Relaxed structures from a DFT study of the gas-phase protolysis WF6 + H2O2 → W(OOH)F5 + HF

They can include metastable forms and fragments. Learned potentials proposed many of the starting structures.

A free molecule (5 F, 1 H, 2 O and 1 W atoms, singlet), relaxed in ωB97X-D3(BJ):
9
pbc="F F F"
W -0.284 -0.075 0.385
F -1.788 -0.407 1.389
F 0.814 -1.201 1.326
F -1.188 0.907 -0.9
F -0.85 -1.581 -0.561
F -0.19 1.309 1.629
O 1.297 0.905 -0.174
O 1.259 -0.145 -1.141
H 0.929 0.289 -1.953

The products' complex (6 F, 2 H, 2 O and 1 W atoms, singlet), relaxed in ωB97X-D3(BJ):
11
pbc="F F F"
W -0.887 0.133 0.368
F -0.218 0.261 -1.394
F -0.928 -1.704 0.034
F 2.284 -0.433 -1.44
F -1.36 1.935 0.408
F -2.634 0.047 -0.203
F -1.302 -0.208 2.112
O 1.112 -0.388 0.929
H 1.695 -0.487 0.125
O 0.747 0.992 0.928
H 1.491 -0.148 -1.866
